Relaxed structures from a DFT study of Be on In's site at the In core of the 30° Shockley partial in InP (F-43m)

They can include metastable forms and reference structures, such as a clean host or a free molecule. Learned potentials proposed many of the starting structures, and made any amorphous part.

The defect in the dipole's cell (BeIn287P288, charge +1), relaxed in r2SCAN:
576
Lattice="22.3452 -20.4671 0.9988 21.172 20.4671 -0.9253 0 0 16.707" pbc="T T T"
P 13.004 9.793 -0.404
In 27.549 7.226 -0.251
P 27.515 9.779 -0.255
In 15.431 10.64 -0.276
In 29.915 10.631 -0.337
P 15.461 13.205 -0.254
P 17.893 6.394 -0.225
P 25.145 6.377 -0.189
In 20.312 7.232 -0.189
P 20.283 9.788 -0.208
In 22.696 10.632 -0.203
P 22.697 13.189 -0.167
In 25.104 14.037 -0.201
In 17.886 14.051 -0.176
P 22.816 2.97 -0.101
In 25.219 3.822 -0.126
P 17.951 16.612 -0.083
P 25.127 16.593 -0.119
In 20.378 17.472 -0.062
In 15.861 0.445 0.037
In 22.962 0.418 0.04
P 13.523 -0.479 0.141
In 20.71 -2.979 0.176
In 13.55 -3.034 0.293
In 28.023 -2.971 0.252
P 30.527 -7.225 0.393
P 32.959 -3.741 0.367
In 11.178 -6.568 0.483
In 32.942 -6.321 0.487
P 11.227 -4.052 0.493
P 8.741 -7.293 0.621
In 6.345 -3.008 0.736
In 35.367 -2.871 0.823
P 6.386 -0.443 0.87
In 4.051 0.469 0.989
P 42.924 -0.434 1.1
P 35.4 -0.301 1.204
In 40.526 0.429 1.167
P 4.404 3.004 1.242
In 6.858 3.833 1.303
P 6.921 6.39 1.421
In 35.902 3.872 1.484
P 35.958 6.419 1.545
P 9.973 -0.637 1.63
Be 33.558 0.715 1.643
In 9.359 7.206 1.618
P 11.892 2.923 1.718
P 33.577 2.852 1.695
In 31.162 7.266 1.711
P 31.14 9.813 1.735
In 11.794 10.673 1.665
In 14.303 3.828 1.846
P 14.244 6.386 1.765
P 28.765 6.399 1.834
P 16.651 9.795 1.822
In 26.31 10.63 1.84
In 28.811 3.847 1.878
P 21.524 6.381 1.907
In 16.667 7.235 1.853
In 23.934 7.228 1.896
P 23.903 9.783 1.883
In 19.072 10.637 1.879
P 19.089 13.197 1.913
P 26.305 13.185 1.873
In 21.505 14.047 1.931
P 19.185 2.98 1.958
P 26.428 2.969 1.967
In 21.597 3.827 1.974
P 21.561 16.606 2.02
In 23.974 17.47 1.995
P 24.211 -0.435 2.125
P 31.701 -0.281 2.103
In 12.243 0.411 2.143
In 19.354 0.431 2.139
In 26.615 0.417 2.096
In 21.938 -16.612 2.244
P 16.953 -0.424 2.187
P 19.528 -17.478 2.289
P 22.008 -14.053 2.332
In 24.426 -13.199 2.339
In 22 -6.387 2.341
P 21.941 -3.831 2.267
In 17.106 -2.977 2.3
In 24.356 -2.988 2.277
In 17.194 -13.201 2.388
P 17.199 -10.645 2.422
P 24.456 -10.637 2.372
In 19.609 -9.792 2.373
In 26.877 -9.786 2.418
P 19.588 -7.235 2.357
P 26.885 -7.219 2.389
In 14.755 -6.403 2.446
P 14.711 -3.846 2.408
P 29.303 -3.778 2.365
In 31.725 -2.852 2.403
In 29.31 -6.353 2.462
In 9.962 -3.103 2.475
P 31.727 -10.683 2.563
In 12.377 -9.819 2.563
P 12.359 -7.27 2.607
P 34.159 -7.215 2.6
In 7.534 -6.439 2.715
In 36.585 -6.373 2.81
P 7.559 -3.887 2.774
In 7.819 0.43 2.8
P 36.627 -3.799 2.886
In 39.076 -2.987 3
P 2.959 -0.437 3.096
P 39.224 -0.423 3.207
In 0.57 0.439 3.151
In 36.828 0.476 3.229
P 8.134 2.929 3.376
P 37.094 3.011 3.553
In 34.775 7.26 3.65
In 10.592 3.726 3.745
In 32.373 3.87 3.713
P 10.584 6.311 3.729
P 32.374 6.415 3.776
In 13.001 7.215 3.836
P 13.005 9.791 3.773
In 29.929 10.652 3.828
In 27.55 7.243 3.921
P 27.524 9.797 3.92
In 15.426 10.651 3.896
P 15.445 13.221 3.912
P 15.528 2.973 3.972
P 30.006 3.005 3.978
In 17.954 3.822 4.031
In 25.215 3.83 4.043
P 17.887 6.38 3.953
P 25.15 6.384 3.984
In 20.306 7.227 3.99
P 20.285 9.786 3.969
In 22.699 10.636 3.975
P 22.713 13.196 4.009
In 17.875 14.052 3.997
In 25.123 14.053 3.976
In 30.219 0.466 4.068
P 22.817 2.973 4.07
P 17.931 16.614 4.086
P 25.187 16.615 4.056
In 20.356 17.47 4.112
P 20.593 -0.433 4.212
P 27.839 -0.436 4.2
In 15.664 0.428 4.238
In 22.988 0.423 4.196
P 23.127 -17.472 4.329
In 25.55 -16.61 4.336
In 20.726 -2.986 4.349
In 18.331 -16.608 4.381
P 25.627 -14.053 4.431
In 20.8 -13.197 4.424
P 23.219 -7.232 4.436
In 18.38 -6.393 4.448
P 18.323 -3.838 4.381
P 25.59 -3.831 4.383
In 28.013 -2.987 4.421
P 13.224 -0.434 4.369
P 18.388 -14.051 4.467
In 28.052 -13.208 4.499
P 20.817 -10.639 4.459
P 28.09 -10.644 4.518
In 16.001 -9.802 4.52
In 23.233 -9.791 4.455
P 15.977 -7.25 4.516
In 25.64 -6.391 4.463
In 13.477 -2.985 4.474
P 13.6 -10.666 4.616
In 30.516 -9.798 4.63
P 30.529 -7.222 4.573
P 32.975 -3.744 4.557
In 11.115 -6.359 4.668
In 32.948 -6.333 4.664
P 11.059 -3.768 4.686
P 8.735 -7.262 4.794
In 6.432 -3.001 4.904
In 35.419 -2.993 5.001
P 6.729 -0.44 4.994
In 4.283 0.428 5.131
P 42.832 -0.434 5.266
In 40.436 0.44 5.319
P 35.707 -0.436 5.378
P 4.442 2.982 5.407
In 6.882 3.816 5.461
P 6.931 6.379 5.583
In 35.975 3.919 5.672
P 35.973 6.457 5.738
In 9.363 7.205 5.786
In 11.794 10.67 5.842
In 33.537 0.669 5.859
P 11.842 2.888 5.926
P 33.55 3.155 5.873
P 14.23 6.363 5.947
In 31.153 7.262 5.87
P 31.137 9.81 5.896
In 14.275 3.798 6.036
P 28.758 6.401 6.005
In 16.656 7.225 6.027
P 16.645 9.789 5.992
In 26.309 10.624 6.017
P 19.193 2.979 6.132
P 26.413 2.971 6.138
In 28.793 3.852 6.061
P 21.527 6.38 6.083
In 23.937 7.224 6.074
P 23.902 9.78 6.061
In 19.068 10.634 6.052
P 19.088 13.195 6.08
P 26.298 13.177 6.057
In 21.505 14.048 6.1
In 21.603 3.825 6.151
P 21.564 16.609 6.181
In 23.977 17.479 6.151
P 16.974 -0.434 6.284
P 24.181 -0.44 6.3
P 31.358 -0.442 6.256
In 19.37 0.429 6.274
In 26.575 0.421 6.262
In 21.919 -16.612 6.42
P 19.504 -17.476 6.462
P 21.996 -14.055 6.507
In 24.412 -13.199 6.516
P 24.444 -10.641 6.547
P 19.586 -7.231 6.541
In 21.999 -6.389 6.521
P 14.712 -3.856 6.533
P 21.935 -3.833 6.45
P 29.252 -3.826 6.547
In 17.105 -2.986 6.455
In 24.349 -2.991 6.455
In 17.21 -13.18 6.571
P 17.204 -10.629 6.608
In 19.614 -9.786 6.554
In 26.867 -9.801 6.598
P 26.863 -7.239 6.566
In 14.76 -6.411 6.602
In 29.286 -6.393 6.645
In 31.684 -2.989 6.611
In 12.105 0.404 6.565
P 31.727 -10.686 6.736
In 12.376 -9.827 6.696
P 12.361 -7.279 6.694
P 34.159 -7.22 6.782
In 7.529 -6.454 6.903
In 9.927 -3.102 6.915
In 36.589 -6.393 7.005
P 7.528 -3.907 6.995
P 36.635 -3.825 7.105
In 39.081 -2.999 7.187
P 2.98 -0.424 7.179
In 7.677 0.445 7.228
In 0.579 0.438 7.256
P 39.27 -0.44 7.418
In 36.896 0.465 7.545
P 8.088 2.964 7.578
P 9.931 -0.628 7.741
P 37.092 3.013 7.752
In 34.766 7.297 7.843
In 10.56 3.744 7.942
P 10.574 6.323 7.907
In 32.328 3.946 7.995
P 32.352 6.481 7.964
In 12.995 7.216 8.013
P 13.004 9.79 7.95
In 29.917 10.627 8.001
P 15.559 2.978 8.146
P 29.984 3.003 8.149
P 17.894 6.395 8.128
In 27.549 7.226 8.108
P 20.282 9.788 8.145
P 27.516 9.779 8.098
In 15.43 10.638 8.074
P 15.46 13.203 8.094
In 17.971 3.841 8.203
In 25.217 3.819 8.232
P 25.147 6.374 8.163
In 20.314 7.232 8.166
In 22.697 10.632 8.152
P 22.695 13.189 8.187
In 17.886 14.046 8.174
In 25.103 14.037 8.154
P 25.124 16.593 8.234
In 30.107 0.46 8.308
P 22.814 2.968 8.252
P 17.955 16.605 8.262
In 20.381 17.472 8.287
P 20.552 -0.428 8.396
P 27.746 -0.45 8.371
In 15.865 0.444 8.392
In 22.96 0.416 8.38
P 23.13 -17.475 8.492
In 25.556 -16.616 8.494
In 20.709 -2.98 8.525
P 13.526 -0.478 8.495
In 18.33 -16.61 8.568
P 18.39 -14.053 8.647
P 25.628 -14.059 8.596
In 20.801 -13.202 8.605
P 20.817 -10.644 8.637
In 23.231 -9.798 8.636
P 23.213 -7.241 8.614
In 18.368 -6.384 8.627
In 25.63 -6.401 8.643
P 18.301 -3.827 8.559
P 25.572 -3.844 8.56
In 13.551 -3.034 8.646
In 27.988 -2.995 8.608
In 28.057 -13.226 8.667
P 28.088 -10.66 8.692
In 15.989 -9.786 8.702
P 15.959 -7.231 8.698
P 13.577 -10.619 8.797
In 30.515 -9.811 8.808
P 30.526 -7.236 8.752
In 11.179 -6.568 8.835
In 32.947 -6.344 8.849
P 11.229 -4.052 8.846
P 32.977 -3.759 8.752
P 8.742 -7.296 8.967
In 6.344 -3.01 9.09
In 35.417 -2.928 9.195
P 6.382 -0.445 9.222
In 4.045 0.467 9.339
P 42.931 -0.434 9.434
In 40.536 0.431 9.494
P 35.592 -0.383 9.58
P 4.402 3.001 9.594
In 6.855 3.831 9.657
P 6.918 6.387 9.774
In 35.921 3.899 9.866
P 35.971 6.445 9.908
P 9.972 -0.638 9.985
P 33.518 3.129 10.046
In 9.357 7.202 9.972
In 11.793 10.666 10.023
P 11.892 2.922 10.072
P 14.244 6.385 10.12
In 31.142 7.296 10.07
P 31.134 9.837 10.086
In 14.303 3.827 10.2
P 28.763 6.39 10.191
In 16.667 7.236 10.206
P 16.649 9.796 10.176
P 23.906 9.781 10.238
In 19.071 10.638 10.233
In 26.314 10.628 10.196
P 26.305 13.183 10.227
P 19.19 2.979 10.313
P 26.427 2.969 10.327
In 21.604 3.823 10.334
In 28.818 3.834 10.272
P 21.528 6.379 10.262
In 23.94 7.224 10.255
P 19.086 13.198 10.267
In 21.502 14.049 10.285
In 23.97 17.47 10.349
P 31.257 -0.456 10.378
P 21.557 16.608 10.374
P 16.961 -0.422 10.542
P 24.172 -0.444 10.482
In 12.243 0.41 10.497
In 19.366 0.43 10.495
In 26.563 0.416 10.463
P 19.52 -17.48 10.637
In 21.931 -16.618 10.594
P 21.929 -3.836 10.621
In 24.341 -2.995 10.633
P 22.002 -14.061 10.684
In 17.204 -13.185 10.747
In 24.42 -13.211 10.692
P 24.442 -10.652 10.725
In 19.612 -9.789 10.728
P 26.853 -7.252 10.743
P 19.584 -7.234 10.711
In 21.995 -6.391 10.695
P 29.227 -3.847 10.723
In 17.109 -2.976 10.654
In 33.499 0.665 10.694
P 17.203 -10.633 10.777
In 26.863 -9.811 10.772
In 14.756 -6.399 10.8
In 29.274 -6.406 10.821
P 14.714 -3.842 10.761
In 9.962 -3.104 10.828
In 31.642 -2.962 10.767
P 31.725 -10.689 10.918
In 12.378 -9.813 10.92
P 12.36 -7.264 10.961
P 34.162 -7.225 10.963
In 7.538 -6.447 11.067
P 7.559 -3.892 11.126
In 36.594 -6.399 11.175
In 7.815 0.428 11.154
P 36.653 -3.837 11.262
In 39.1 -3.007 11.359
P 2.953 -0.436 11.447
In 0.561 0.437 11.502
P 39.354 -0.456 11.569
In 36.969 0.386 11.661
P 8.132 2.927 11.73
P 37.096 2.964 11.908
In 34.778 7.276 12.016
In 10.59 3.724 12.099
P 10.582 6.309 12.083
P 13.004 9.788 12.13
In 32.382 3.988 12.175
P 32.351 6.513 12.154
In 12.999 7.213 12.19
In 29.931 10.65 12.195
P 15.529 2.973 12.326
P 30.042 2.968 12.336
P 17.888 6.38 12.307
P 25.157 6.379 12.343
In 20.308 7.227 12.343
In 27.56 7.237 12.286
P 20.285 9.786 12.322
P 27.528 9.792 12.277
In 15.427 10.645 12.256
In 22.7 10.636 12.328
P 15.447 13.212 12.282
In 25.123 14.053 12.329
P 22.826 2.972 12.432
In 17.956 3.822 12.384
In 25.227 3.822 12.414
P 22.712 13.197 12.362
In 17.875 14.047 12.359
P 25.185 16.616 12.409
In 30.128 0.392 12.518
P 17.934 16.605 12.458
In 20.356 17.468 12.473
P 27.744 -0.454 12.579
P 20.602 -0.431 12.577
In 15.668 0.428 12.592
In 23 0.422 12.576
P 23.122 -17.474 12.681
In 18.317 -16.622 12.738
In 25.546 -16.614 12.689
P 18.325 -3.834 12.736
P 25.564 -3.847 12.739
In 20.728 -2.984 12.707
P 13.227 -0.433 12.722
P 18.39 -14.061 12.82
P 25.625 -14.057 12.785
In 20.799 -13.205 12.779
P 20.813 -10.646 12.814
In 23.228 -9.799 12.81
P 23.208 -7.241 12.791
In 18.383 -6.388 12.804
In 25.627 -6.403 12.82
In 13.478 -2.984 12.828
In 27.98 -2.999 12.786
In 28.051 -13.212 12.854
P 28.089 -10.649 12.872
In 16.006 -9.792 12.878
P 15.98 -7.242 12.871
P 30.531 -7.227 12.926
P 32.986 -3.733 12.903
P 13.606 -10.65 12.973
In 30.516 -9.802 12.986
In 11.116 -6.358 13.023
In 32.948 -6.318 13.018
P 11.059 -3.766 13.04
P 8.737 -7.264 13.151
In 6.431 -3.003 13.257
P 6.724 -0.441 13.347
In 35.452 -2.973 13.363
In 4.276 0.427 13.485
In 33.601 0.648 13.5
P 42.857 -0.439 13.638
In 40.466 0.432 13.715
P 35.846 -0.472 13.8
P 4.439 2.982 13.761
In 6.88 3.816 13.815
P 6.93 6.379 13.938
In 35.959 3.9 14.018
P 35.984 6.447 14.087
In 9.362 7.206 14.141
P 33.576 3.098 14.226
In 11.792 10.676 14.196
P 11.841 2.888 14.279
P 14.23 6.362 14.301
In 31.155 7.272 14.276
P 31.137 9.819 14.274
In 14.274 3.797 14.388
In 28.835 3.829 14.411
P 21.528 6.38 14.436
P 28.766 6.387 14.369
In 16.656 7.223 14.381
In 23.938 7.225 14.426
P 16.646 9.786 14.35
P 23.902 9.78 14.413
In 19.069 10.633 14.408
In 26.31 10.624 14.371
P 19.089 13.193 14.441
P 26.298 13.178 14.409
P 19.193 2.98 14.486
P 26.44 2.969 14.507
In 21.604 3.825 14.506
In 21.505 14.048 14.456
P 21.565 16.607 14.541
In 23.977 17.48 14.507
P 16.976 -0.433 14.64
P 31.494 -0.373 14.588
In 19.371 0.429 14.633
P 24.203 -0.434 14.687
In 26.608 0.419 14.684
P 19.507 -17.478 14.817
In 21.919 -16.613 14.775
P 21.938 -3.83 14.809
In 17.106 -2.985 14.811
In 24.352 -2.988 14.818
P 21.999 -14.056 14.862
In 17.213 -13.181 14.921
In 24.414 -13.198 14.871
P 24.446 -10.64 14.902
In 19.617 -9.785 14.908
P 19.588 -7.23 14.897
P 26.867 -7.235 14.918
In 22.001 -6.386 14.878
P 14.713 -3.854 14.888
P 29.261 -3.816 14.89
In 31.678 -2.908 14.926
In 12.105 0.403 14.917
P 17.208 -10.629 14.961
In 26.868 -9.797 14.951
In 14.761 -6.409 14.958
In 29.289 -6.38 14.991
P 31.727 -10.685 15.093
In 12.377 -9.823 15.053
P 12.362 -7.275 15.05
P 34.157 -7.214 15.135
In 7.529 -6.455 15.259
P 7.528 -3.907 15.349
In 9.927 -3.102 15.269
In 36.586 -6.386 15.371
P 36.63 -3.823 15.483
P 2.983 -0.424 15.541
In 39.073 -2.989 15.551
In 0.584 0.438 15.629
In 7.676 0.445 15.58
P 39.275 -0.435 15.81
In 36.883 0.461 15.941
P 8.088 2.964 15.931
P 9.93 -0.628 16.093
P 37.107 3.01 16.098
In 34.768 7.288 16.184
In 10.559 3.745 16.295
P 10.574 6.324 16.261
P 32.379 6.414 16.337
In 32.412 3.856 16.36
In 12.996 7.219 16.366
P 15.556 2.978 16.499
P 30.03 2.998 16.514
In 17.968 3.842 16.555
In 30.322 0.462 16.708
P 23.132 -17.473 16.849
In 25.557 -16.613 16.849
P 20.554 -0.426 16.756
P 27.903 -0.418 16.761
In 18.336 -16.61 16.925
P 18.302 -3.828 16.915
P 25.601 -3.825 16.916
P 18.396 -14.053 16.999
P 25.63 -14.055 16.951
In 20.804 -13.197 16.959
In 28.059 -13.22 17.022
P 28.091 -10.653 17.046
P 20.823 -10.639 16.992
In 23.238 -9.789 16.99
P 23.227 -7.23 16.969
In 18.368 -6.384 16.982
In 25.646 -6.384 16.997
P 13.578 -10.626 17.149
In 15.989 -9.79 17.054
P 15.959 -7.234 17.052
In 30.515 -9.801 17.162
